Relaxed structures: amorphous Si43Sb20Se31Te6

A learned potential made each cell by melting and quenching, and DFT then relaxed it at 0 K.

A cell of the glass, with its volume free (20 Sb, 31 Se, 43 Si and 6 Te atoms), relaxed in r2SCAN+rVV10:
100
Lattice="14.1175 0 0 0 14.1175 0 0 0 14.1175" pbc="T T T"
Si 12.792 2.598 0.108
Sb 5.765 6.869 0.184
Se 1.933 13.698 0.223
Si 9.473 5.547 0.352
Si 10.557 12.728 0.443
Si 0.194 8.977 0.607
Se 8.986 11.05 0.673
Se 6.716 14.085 0.714
Si 12.824 7.113 0.791
Te 4.374 2.631 0.977
Si 5.476 10.534 1.017
Te 10.359 7.749 1.137
Se 10.969 3.896 1.3
Se 7.459 5.137 1.293
Si 2.406 9.174 1.413
Si 13.333 10.858 1.642
Se 6.655 8.728 1.807
Sb 9.14 1.989 1.878
Si 12.979 1.213 2.042
Si 1.566 5.282 2.041
Si 0.948 0.11 2.208
Si 10.927 0.063 2.222
Se 4.623 11.93 2.607
Si 2.824 3.459 2.795
Sb 13.318 5.788 3.023
Te 2.99 7.262 3.027
Se 11.59 10.148 3.043
Si 2.677 10.8 3.119
Si 0.695 12.068 3.051
Sb 0.349 8.407 3.71
Si 2.014 1.528 3.761
Se 12.771 2.445 4.037
Se 10.346 13.531 4.337
Se 4.007 4.455 4.504
Se 3.974 0.747 4.678
Si 11.62 11.673 4.805
Se 7.195 11.104 5.206
Si 13.908 11.901 5.191
Se 10.996 7.323 5.263
Sb 7.058 8.476 5.259
Si 0.402 1.751 5.408
Si 2.986 10.262 5.435
Si 4.317 2.661 5.938
Se 7.407 5.248 5.921
Sb 11.423 4.878 6.2
Sb 6.923 2.708 6.258
Sb 4.409 8.264 6.412
Sb 0.561 9.642 6.363
Se 14.061 5.219 6.451
Si 0.123 13.816 6.48
Sb 4.157 12.247 6.736
Si 10.5 8.41 7.208
Sb 10.858 10.962 7.208
Si 8.286 11.386 7.206
Te 8.155 13.879 7.212
Si 0.555 3.139 7.336
Se 12.251 0.215 7.56
Si 8.177 8.157 7.645
Si 2.896 3.128 7.826
Si 8.256 5.847 7.997
Se 3.231 5.413 8.054
Sb 2.007 13.536 8.255
Si 10.464 5.207 8.612
Sb 4.594 10.106 8.652
Se 6.365 2.701 8.808
Si 7.228 9.968 8.787
Si 11.501 7.295 9.031
Te 0.32 11.536 9.365
Se 13.79 7.069 9.464
Si 6.895 4.856 9.615
Si 12.632 13.348 9.608
Si 4.655 5.564 9.832
Sb 8.441 0.414 9.893
Sb 10.461 2.733 10.078
Si 2.768 2.624 10.194
Sb 0.203 3.232 10.353
Sb 10.338 12.496 10.628
Se 4.368 7.631 10.73
Se 11.09 8.685 10.851
Si 8.402 3.903 11.206
Sb 8.117 10.024 11.272
Sb 13.827 0.631 11.434
Se 4.02 4.096 11.435
Si 13.111 7.803 11.515
Se 3.356 0.805 11.551
Sb 6.842 7.339 11.607
Se 6.462 11.947 11.84
Se 9.463 5.704 12.21
Si 11.678 1.71 12.375
Se 0.475 9.268 12.412
Se 7.03 2.596 12.5
Si 10.19 14.084 12.736
Se 12.772 6 12.893
Si 0.773 3.313 13.157
Si 8.358 1.123 13.639
Si 2.521 1.674 13.58
Te 2.023 5.517 13.747
Se 3.845 9.659 13.759
Se 12.521 11.836 13.846
Si 7.019 11.957 14.056

A cell of the glass, with its volume free (20 Sb, 31 Se, 43 Si and 6 Te atoms), relaxed in r2SCAN+rVV10:
100
Lattice="14.2312 0 0 0 14.2312 0 0 0 14.2312" pbc="T T T"
Si 3.044 6.019 0.083
Sb 7.061 3.961 0.19
Sb 4.858 11.136 0.247
Sb 9.959 7.715 0.273
Se 0.875 6.755 0.404
Se 12.73 3.977 0.625
Te 8.599 11.688 0.688
Se 4.943 2.303 0.915
Si 4.828 7.246 0.958
Sb 13.893 0.001 1.078
Si 0.906 8.93 1.122
Sb 2.64 3.748 1.387
Si 12.913 11.8 1.448
Si 9.138 3.159 1.575
Si 2.939 10.032 1.581
Si 6.371 5.764 1.92
Sb 11.835 6.075 1.875
Si 10.624 11.976 2.133
Sb 2.458 14.058 2.208
Sb 6.676 10.338 2.382
Se 8.533 1.155 2.518
Sb 8.362 7.237 2.642
Se 4.002 8.375 2.797
Si 2.188 11.656 3.099
Si 10.427 14.14 3.078
Se 14.212 8.817 3.245
Sb 12.619 1.33 3.333
Si 14.166 11.117 3.338
Sb 9.792 4.829 3.461
Se 10.388 10.31 3.743
Se 3.226 4.661 3.784
Si 5.405 5.338 4.022
Te 5.867 0.047 4.288
Si 5.636 11.733 4.449
Sb 1.992 1.034 4.815
Si 3.341 11.417 5.118
Si 13.896 0.052 5.302
Se 5.793 7.255 5.312
Si 13.338 11.986 5.337
Se 9.713 13.607 5.252
Sb 12.487 4.831 5.36
Si 11.016 11.748 5.434
Se 6.361 3.893 5.534
Sb 11.239 2.204 5.933
Sb 2.707 9.037 5.994
Se 7.033 10.966 6.135
Se 0.699 4.432 6.323
Si 2.923 13.393 6.353
Si 5.086 14.176 6.674
Sb 14.105 8.041 6.859
Si 6.254 5.717 6.954
Si 13.434 10.575 7.246
Si 13.252 1.14 7.311
Se 9.072 2.351 7.318
Sb 11.521 6.397 7.521
Si 6.189 12.4 7.704
Te 10.91 10.81 7.754
Se 5.178 1.908 7.893
Se 8.308 5.758 7.936
Si 14.017 3.279 8.033
Si 3.494 9.408 8.389
Si 2.352 12.739 8.541
Se 4.621 5.67 8.593
Si 4.35 11.5 8.894
Si 12.06 4.287 8.976
Si 0.519 11.37 9.021
Se 7.852 13.088 9.137
Si 10.345 2.653 9.164
Se 6.888 8.868 9.236
Se 0.359 7.552 9.378
Si 4.843 7.835 9.409
Si 13.103 0.291 9.519
Se 1.39 3.395 9.673
Si 8.069 7.036 9.829
Si 1.608 9.414 9.759
Si 4.625 0.995 9.927
Se 10.972 0.675 10.166
Si 2.513 0.055 10.259
Si 0.663 1.428 10.591
Se 13.426 12.459 10.556
Se 8.801 3.224 10.729
Se 10.127 7.505 10.665
Si 6.215 13.594 10.664
Se 5.03 11.663 11.094
Se 12.471 4.476 11.262
Se 4.727 2.766 11.397
Se 7.14 6.032 11.68
Si 4.114 7.911 11.683
Se 2.366 9.422 11.935
Se 3.387 5.757 12.088
Si 10.368 4.093 12.163
Si 9.341 6.205 12.463
Te 7.092 0.137 12.909
Sb 2.783 13.678 12.851
Si 4.783 1.187 13.056
Sb 0.981 1.65 13.21
Sb 5.981 8.723 13.352
Te 11.137 0.426 13.914
Te 13.477 10.148 13.859
Si 10.81 2.888 14.154

A cell of the glass, with its volume free (20 Sb, 31 Se, 43 Si and 6 Te atoms), relaxed in r2SCAN+rVV10:
100
Lattice="14.2813 0 0 0 14.2813 0 0 0 14.2813" pbc="T T T"
Se 4.686 2.079 0.096
Sb 12.158 11.85 0.117
Te 1.323 4.117 0.247
Sb 0.4 10.3 0.214
Si 10.088 4.57 0.494
Si 10.433 8.17 0.669
Se 4.488 5.926 0.925
Se 9.851 0.359 1.233
Si 12.368 7.198 1.466
Se 12.045 4.899 1.658
Te 7.987 4.812 1.943
Si 4.69 12.645 1.854
Se 6.682 13.737 1.858
Se 9.143 9.013 2.376
Se 4.876 10.613 2.83
Te 2.891 13.736 3.245
Si 10.419 0.118 3.48
Se 12.836 8.257 3.472
Se 12.102 12.825 3.625
Te 3.914 7.488 3.727
Si 10.739 9.054 4.056
Se 11.293 2.096 4.162
Si 3.651 11.691 4.519
Se 2.338 3.964 4.578
Se 8.558 13.727 4.711
Se 9.856 5.464 4.753
Se 1.721 10.591 5.024
Si 11.178 11.204 5.001
Te 6.344 3.667 5.206
Si 3.135 5.893 5.492
Si 9.755 7.572 5.62
Se 7.561 8.345 5.571
Si 2.909 8.76 5.68
Se 0.862 1.079 5.783
Se 13.411 4.622 5.822
Sb 5.135 1.294 6.029
Si 2.72 2.359 6.178
Si 9.69 12.463 6.306
Si 11.555 1.666 6.42
Se 1.413 7.169 6.392
Se 12.866 10.474 6.365
Sb 5.539 11.665 6.357
Si 11.238 4.993 6.512
Si 13.654 2.542 6.781
Sb 5.04 5.28 7.194
Si 6.205 7.665 7.324
Si 4.536 9.371 7.254
Si 11.26 13.836 7.401
Se 10.42 3.216 7.704
Te 11.08 7.177 7.735
Si 12.909 12.238 7.865
Sb 8.862 10.624 8.034
Se 2.397 3.294 8.393
Sb 1.054 12.588 8.579
Sb 5.936 1.253 8.801
Sb 4.557 12.615 8.871
Si 0.232 2.471 8.962
Se 7.613 7.52 9.164
Sb 7.064 3.961 9.303
Sb 3.073 6.786 9.391
Sb 3.074 9.74 9.38
Se 10.561 0.201 9.514
Sb 11.461 11.169 9.774
Si 0.312 0.365 9.947
Sb 7.135 11.864 9.902
Si 3.849 2.248 10.042
Sb 13.575 9.191 10.099
Sb 0.595 6.199 10.746
Se 9.005 3.161 10.949
Si 14.264 3.707 10.94
Si 12.395 0.198 10.982
Si 5.166 3.95 11.073
Si 6.353 7.572 11.087
Si 4.519 6.163 11.375
Se 10.803 6.875 11.445
Sb 5.388 9.966 11.543
Sb 2.414 0.643 11.561
Sb 0.677 11.195 11.637
Se 12.141 3.907 11.752
Si 12.599 12.335 11.868
Si 12.376 8.373 12.25
Se 9.058 10.377 12.277
Se 7.307 0.016 12.425
Si 11.938 1.8 12.644
Si 0.941 2.477 12.695
Si 8.095 2.176 12.762
Si 6.124 3.367 13.136
Si 7.49 7.136 13.082
Si 1.272 6.314 13.274
Si 9.698 6.507 13.429
Si 3.524 6.941 13.358
Se 3.467 9.17 13.422
Si 10.968 9.82 13.416
Se 13.771 1.059 13.852
Sb 7.14 9.636 13.913
Se 4.21 12.71 13.899
Si 13.87 7.839 14.017
Si 5.798 0.09 14.133
Si 10.063 2.243 14.112
Si 6.486 5.384 14.267

A cell of the glass, with its volume free (20 Sb, 31 Se, 43 Si and 6 Te atoms), relaxed in r2SCAN+rVV10:
100
Lattice="14.0421 0 0 0 14.0421 0 0 0 14.0421" pbc="T T T"
Se 5.165 5.301 0.123
Si 5.556 7.531 0.057
Te 5.114 1.852 0.22
Se 1.759 0.736 0.709
Sb 11.133 12.431 0.655
Sb 7.381 4.131 0.988
Sb 9.778 9.941 0.952
Se 0.146 3.573 1.233
Sb 13.985 12.649 1.209
Sb 7.091 0.179 1.272
Si 0.028 7.35 1.271
Sb 8.999 6.554 1.467
Te 10.575 2.584 1.663
Si 2.19 8.394 1.661
Si 7.33 10.388 1.657
Si 6.709 8.163 1.958
Si 13.251 5.381 2.304
Si 10.881 4.948 2.613
Te 12.438 8.667 2.712
Sb 1.797 10.835 2.721
Si 2.466 1.175 2.756
Se 4.305 13.843 3.174
Se 3.43 3.187 3.309
Se 3.115 7.091 3.336
Si 13.284 13.808 3.483
Si 11.262 1.095 3.632
Si 5.098 8.226 3.634
Se 9.589 13.521 3.833
Sb 6.757 11.584 3.954
Se 7.073 2.315 4.092
Si 4.98 1.763 4.248
Se 4.478 10.371 4.227
Si 13.928 10.052 4.345
Se 0.906 1.003 4.438
Se 13.744 5.048 4.542
Se 10 9.667 4.621
Si 11.5 4.543 4.861
Si 12.903 12.092 5.043
Si 10.586 11.843 5.158
Sb 7.801 5.531 5.397
Si 7.793 9.67 5.375
Se 11.043 2.384 5.548
Si 6.396 7.75 5.485
Sb 10.459 6.561 6.17
Se 4.207 1.024 6.324
Se 0.338 8.875 6.278
Se 3.477 4.703 6.561
Sb 7.638 13.889 6.832
Se 4.849 8.245 7.198
Si 9.547 12.082 7.213
Si 13.485 12.353 7.353
Si 7.86 10.519 7.542
Si 4.307 2.853 7.634
Si 6.836 5.295 7.771
Se 6.086 11.946 7.807
Te 1.913 12.484 7.797
Si 4.684 6.096 7.928
Sb 12.568 9.927 7.932
Se 13.258 1.862 8.308
Se 6.491 3.124 8.428
Si 10.394 6.147 8.749
Se 8.81 0.921 8.997
Sb 0.103 5.32 9.01
Si 12.574 13.824 8.981
Si 10.307 13.232 9.073
Si 8.14 6.61 9.192
Se 10.412 3.916 9.283
Si 7.971 8.971 9.31
Te 2.822 2.134 9.538
Si 12.595 3.442 9.832
Se 3.969 6.014 10.11
Si 2.24 4.49 10.247
Si 0.003 10.082 10.152
Si 1.328 11.969 10.208
Si 11.394 7.632 10.285
Se 1.448 8.341 10.253
Sb 5.961 14.03 10.538
Si 9.882 9.477 10.59
Se 6.226 9.491 10.732
Si 13.645 7.102 10.835
Si 9.947 11.822 10.92
Se 7.355 6.008 11.279
Se 3.145 11.203 11.29
Sb 13.722 13.681 11.332
Sb 5.88 2.659 11.653
Si 7.915 12.799 11.897
Se 12.549 2.938 12.091
Se 13.006 9.983 12.244
Si 7.069 8.066 12.334
Si 11.892 12.012 12.26
Sb 8.57 3.369 12.423
Se 2.153 4.338 12.534
Sb 3.949 13.416 12.509
Sb 10.649 6.413 12.617
Si 9.329 8.701 12.745
Si 13.238 6.667 13.141
Te 9.122 0.628 13.219
Si 13.981 4.423 13.165
Sb 6.222 11.877 13.724
Se 3.521 8.626 13.792

A cell of the glass, with its volume free (20 Sb, 31 Se, 43 Si and 6 Te atoms), relaxed in r2SCAN+rVV10:
100
Lattice="14.1258 0 0 0 14.1258 0 0 0 14.1258" pbc="T T T"
Si 11.058 2.927 0.154
Si 6.644 9.499 0.197
Se 10.518 0.746 0.479
Si 3.494 6.899 0.477
Se 2.682 4.685 0.599
Sb 12.933 5.932 0.637
Si 8.843 10.172 0.842
Sb 1.05 1.475 0.908
Se 5.391 2.489 1.043
Si 10.009 8.139 1.149
Te 4.87 11.107 1.051
Se 0.154 13.071 1.129
Sb 6.025 7.121 1.201
Sb 12.476 8.524 1.875
Si 0.978 5.445 1.994
Sb 7.322 1.197 2.198
Se 1.724 9.584 2.167
Sb 11.238 4.362 2.353
Si 2.262 7.394 2.436
Sb 9.19 6.316 2.827
Se 8.623 11.388 2.794
Se 13.459 2.103 3.138
Si 6.345 11.576 3.108
Se 3.503 13.888 3.127
Si 13.96 12.629 3.335
Se 11.761 11.898 3.476
Si 5.261 8.065 3.582
Si 5.785 13.789 3.649
Si 0.588 3.964 3.837
Se 10.237 1.214 4.13
Sb 8.317 3.022 4.23
Se 3.465 6.799 4.285
Sb 11.508 7.383 4.349
Sb 1.587 10.924 4.403
Si 0.115 0.459 4.623
Se 2.637 3.206 4.651
Si 5.619 10.037 4.719
Si 2.39 0.921 4.78
Se 7.033 8.215 5.051
Si 12.094 10.989 5.54
Sb 13.498 5.481 5.623
Se 13.879 9.552 5.596
Se 8.05 12.308 5.905
Si 6.459 13.955 5.854
Si 11.072 1.811 6.165
Si 7.492 1.831 6.385
Se 10.404 9.693 6.473
Si 12.982 0.558 6.669
Si 11.532 4.075 6.662
Se 5.054 4.833 6.758
Se 9.653 5.441 6.816
Se 2.673 0.012 6.866
Si 4.789 10.779 6.864
Si 12.005 12.633 7.167
Si 4.749 13.137 7.157
Si 9.378 1.251 7.671
Si 6.482 3.369 7.762
Se 2.82 10.005 7.794
Sb 9.535 12.803 8.115
Se 6.264 9.892 8.386
Si 8.362 4.534 8.55
Si 11.62 9.554 8.454
Si 4.121 4.999 8.847
Te 12.994 7.519 8.818
Se 13.07 11.362 8.786
Sb 13.912 1.457 9.005
Se 2.513 6.577 9.036
Te 12.041 3.688 9.219
Si 5.06 13.976 9.319
Si 5.355 2.175 9.481
Si 9.615 2.754 9.455
Se 3.231 3.024 9.554
Si 4.294 9.689 9.575
Se 7.753 6.426 9.709
Te 9.716 9.548 10.072
Se 6.988 13.146 10.252
Si 5.634 5.85 10.409
Sb 2.734 13.467 10.393
Si 3.985 7.573 10.583
Sb 13.725 9.031 11.193
Si 3.836 11.294 11.247
Sb 10.65 12.801 11.235
Sb 13.104 0.144 11.449
Si 8.766 2.32 11.603
Si 6.395 2.582 11.563
Se 6.712 9.563 12.015
Si 6.023 11.841 11.955
Si 11.148 9.088 12.131
Se 0.672 6.942 12.322
Se 5.706 4.652 12.364
Si 2.773 7.939 12.604
Si 9.249 0.298 12.689
Se 9.636 4.025 12.865
Te 3.181 0.35 13.015
Sb 2.189 10.405 12.964
Se 9.919 7.38 13.083
Si 5.604 1.165 13.285
Te 13.479 2.983 13.292
Sb 11.011 11.181 13.674
Sb 7.176 13.253 13.875

A cell of the glass, with its volume free (20 Sb, 31 Se, 43 Si and 6 Te atoms), relaxed in r2SCAN+rVV10:
100
Lattice="14.2838 0 0 0 14.2838 0 0 0 14.2838" pbc="T T T"
Sb 10.592 6.888 0.132
Si 3.927 13.321 0.157
Sb 5.252 2.857 0.524
Se 11.859 10.668 0.506
Si 13.126 7.315 0.565
Se 13.568 1.393 0.699
Si 12.471 3.422 0.822
Si 3.193 1.195 0.937
Si 13.828 9.532 1.165
Si 5.607 10.142 1.235
Se 1.642 4.978 1.267
Te 9.286 1.193 1.611
Si 13.662 5.314 1.654
Se 5.097 7.914 1.74
Sb 3.291 11.268 1.731
Se 8.881 12.171 2.16
Si 10.788 3.054 2.374
Si 10.936 11.171 2.507
Sb 9.994 5.54 2.673
Si 7.341 10.56 2.813
Sb 4.7 3.964 3.123
Se 8.415 8.548 3.128
Sb 2.729 1.912 3.376
Se 12.111 12.901 3.474
Si 12.447 5.81 3.623
Se 14.008 9.404 3.554
Se 5.929 13.831 3.782
Si 10.416 9.407 3.944
Sb 8.147 0.869 4.239
Sb 1.747 13.147 4.167
Se 11.681 2.243 4.362
Si 12.283 8.028 4.397
Si 13.907 11.781 4.363
Te 7.008 3.389 4.615
Si 6.631 11.798 4.67
Si 11.973 4.28 5.352
Se 5.119 7.109 5.522
Se 9.919 4.871 6.129
Si 9.975 10.087 6.122
Si 4.966 11.244 6.278
Sb 8.673 12.29 6.258
Se 2.009 8.826 6.414
Si 2.865 12.397 6.42
Si 4.288 9.006 6.57
Si 13.544 11.494 6.626
Se 8.796 8.231 6.795
Sb 12.869 7.77 6.94
Se 13.373 3.966 7.143
Si 10.523 6.783 7.265
Te 2.945 0.486 7.41
Si 1.364 10.838 7.385
Si 11.872 10.109 7.458
Si 5.28 6.215 7.628
Te 13.309 13.738 7.806
Sb 6.05 0.89 7.875
Se 7.406 5.676 8.142
Se 8.755 1.289 8.205
Te 3.643 4.431 8.156
Sb 6.667 11.685 8.21
Se 4.657 8.238 8.808
Si 12.213 4.399 9.119
Si 5.364 2.939 9.359
Se 10.685 6.086 9.478
Si 6.464 9.562 9.686
Si 11.583 10.921 9.659
Te 0.84 10.438 9.855
Si 13.391 12.351 9.918
Sb 1.952 1.487 10.009
Si 8.96 2.608 9.993
Si 7.214 4.269 9.956
Se 9.582 12.046 9.996
Se 11.314 2.576 10.128
Se 14.214 4.842 10.133
Se 8.348 8.422 10.209
Sb 3.936 12.163 10.327
Sb 6.122 13.97 10.527
Si 9.351 10.171 11.294
Se 11.493 9.385 11.367
Sb 4.407 1.803 11.482
Si 5.242 10.298 11.548
Se 13.27 13.544 11.852
Si 1.173 0.053 12.023
Se 8.504 1.539 12.017
Se 2.802 4.826 11.958
Si 6.719 5.082 12.116
Sb 3.541 8.467 12.174
Si 13.683 5.117 12.354
Si 2.698 12.634 12.566
Se 14.108 7.317 12.735
Sb 11.227 4.459 13.03
Se 7.274 7.067 13.177
Si 4.664 4.921 13.284
Se 8.711 10.645 13.411
Si 1.245 4.033 13.463
Si 6.43 10.981 13.454
Sb 1.795 10.33 13.625
Sb 8.157 3.53 13.66
Si 1.28 1.678 13.808
Si 5.06 7.17 13.863
Se 6.213 13.252 13.976
